Relaxed surfaces of YSc3O6 (Ia-3)

Miller indices refer to the conventional cell with roughly a = 10.0 Å. A slab's termination, or an adsorbate's site, needn't be the most stable one. Unless it was free, the lattice is the bulk crystal's, which may come from another functional.

A (111) slab (96 O, 48 Sc and 16 Y atoms), relaxed in r2SCAN+rVV10:
160
Lattice="14.156 0 0 7.078 12.2595 0 0 0 26.0266" pbc="T T F"
O 14.246 2.104 7.712
O 8.855 11.13 7.712
O 19.367 11.286 7.712
O 3.649 1.776 8.072
O 10.793 2.272 8.072
O 6.792 8.211 8.072
O 6.924 2.221 8.152
O 8.771 4.886 8.152
O 12.393 4.889 8.157
O 5.54 5.153 8.152
O 17.881 8.288 8.157
O 12.194 11.342 8.157
Y 0 0 8.345
Sc 8.88 2.846 8.552
Sc 5.103 3.146 8.552
Sc 7.251 6.267 8.552
Y 6.968 0.066 8.651
Sc 10.95 0.241 8.664
Sc 1.811 2.656 8.664
Sc 12.681 2.968 8.727
Y 10.615 6.002 8.651
Y 3.651 6.192 8.651
Sc 8.472 9.363 8.664
Sc 19.401 9.498 8.727
Sc 10.386 12.053 8.727
Sc 13.886 5.979 9.049
Sc 16.191 9.037 9.049
Sc 12.391 9.504 9.049
O 15.67 6.955 9.058
O 12.344 7.471 9.058
O 14.454 10.094 9.058
O 9.001 0.751 9.345
O 3.228 4.089 9.345
O 9.005 7.42 9.345
O 14.58 4.059 9.465
O 10.382 9.863 9.465
O 17.507 10.597 9.465
O 12.511 0.922 9.71
O 1.621 0.964 9.71
O 7.102 10.374 9.71
O 5.424 2.995 10.553
O 8.85 3.2 10.553
O 6.96 6.065 10.553
O 6.739 0.048 10.822
O 10.745 5.812 10.822
O 3.75 6.4 10.822
O 3.865 0.039 10.895
O 12.19 3.327 10.895
O 5.18 8.893 10.895
O 13.91 6.278 11.091
O 15.921 8.907 11.091
O 12.638 9.334 11.091
Sc 8.637 1.14 11.351
Sc 3.746 4.21 11.351
Sc 15.946 6.843 11.428
Sc 8.851 6.91 11.351
Sc 12.109 7.288 11.428
Sc 14.413 10.388 11.428
Y 7.078 4.086 11.591
Y 14.141 4.054 11.609
Y 10.596 10.245 11.609
Y 17.73 10.22 11.609
Sc 1.972 0.845 11.714
Sc 5.263 1.257 11.718
Sc 12.438 1.285 11.714
Sc 10.435 3.929 11.718
Sc 5.535 7.073 11.718
Sc 6.824 10.129 11.714
O 14.397 1.922 12.079
O 8.622 11.089 12.079
O 19.449 11.508 12.079
O 10.416 1.777 12.197
O 3.409 2.351 12.197
O 7.409 8.132 12.197
O 16.146 4.868 12.267
O 10.299 8.102 12.267
O 16.023 11.548 12.267
O 7.195 2.086 12.594
O 5.287 4.986 12.594
O 8.752 5.188 12.594
O 12.482 7.072 13.433
O 15.947 7.274 13.433
O 14.039 10.174 13.433
O 5.211 0.711 13.759
O 13.825 4.127 13.829
O 10.935 4.157 13.759
O 5.088 7.391 13.759
O 17.825 9.909 13.829
O 10.818 10.483 13.829
O 1.785 0.752 13.947
O 12.612 1.17 13.947
O 6.837 10.338 13.947
Sc 14.41 2.13 14.313
Sc 15.699 5.187 14.309
Sc 10.799 8.33 14.309
Sc 8.796 10.974 14.313
Sc 15.971 11.002 14.309
Sc 19.262 11.414 14.313
Y 3.504 2.04 14.417
Y 10.638 2.014 14.417
Y 7.093 8.205 14.417
Y 14.156 8.173 14.435
Sc 6.821 1.871 14.599
Sc 9.125 4.972 14.599
Sc 5.288 5.416 14.599
Sc 12.383 5.349 14.675
Sc 17.488 8.05 14.675
Sc 12.597 11.12 14.675
O 8.596 2.925 14.936
O 5.313 3.352 14.936
O 7.324 5.982 14.936
O 16.054 3.367 15.132
O 9.044 8.932 15.132
O 17.369 12.22 15.132
O 17.484 5.86 15.204
O 10.489 6.448 15.204
O 14.495 12.211 15.204
O 14.274 6.195 15.474
O 12.384 9.06 15.474
O 15.81 9.264 15.474
O 14.132 1.885 16.317
O 8.723 11.338 16.317
O 19.613 11.296 16.317
O 3.727 1.663 16.562
O 10.852 2.397 16.562
O 6.654 8.2 16.562
O 12.229 4.84 16.682
O 18.006 8.171 16.682
O 12.233 11.508 16.682
O 6.78 2.166 16.968
Sc 8.843 2.756 16.978
Sc 5.043 3.223 16.978
O 8.89 4.789 16.968
O 5.564 5.305 16.968
Sc 7.348 6.281 16.978
Sc 10.848 0.207 17.3
Sc 1.833 2.761 17.3
Sc 8.553 9.291 17.3
Sc 12.762 2.897 17.363
Y 17.583 6.068 17.376
Y 10.619 6.258 17.376
Sc 19.423 9.603 17.363
Sc 10.284 12.019 17.363
Y 14.266 12.194 17.376
Sc 13.983 5.992 17.474
Sc 16.131 9.114 17.474
Sc 12.354 9.413 17.474
Y 0 0 17.681
O 9.04 0.918 17.869
O 3.353 3.972 17.869
O 15.694 7.107 17.874
O 8.841 7.37 17.869
O 12.463 7.374 17.874
O 14.31 10.038 17.874
O 14.442 4.048 17.954
O 10.441 9.988 17.954
O 17.585 10.483 17.954
O 1.867 0.974 18.315
O 12.379 1.13 18.315
O 6.988 10.156 18.315
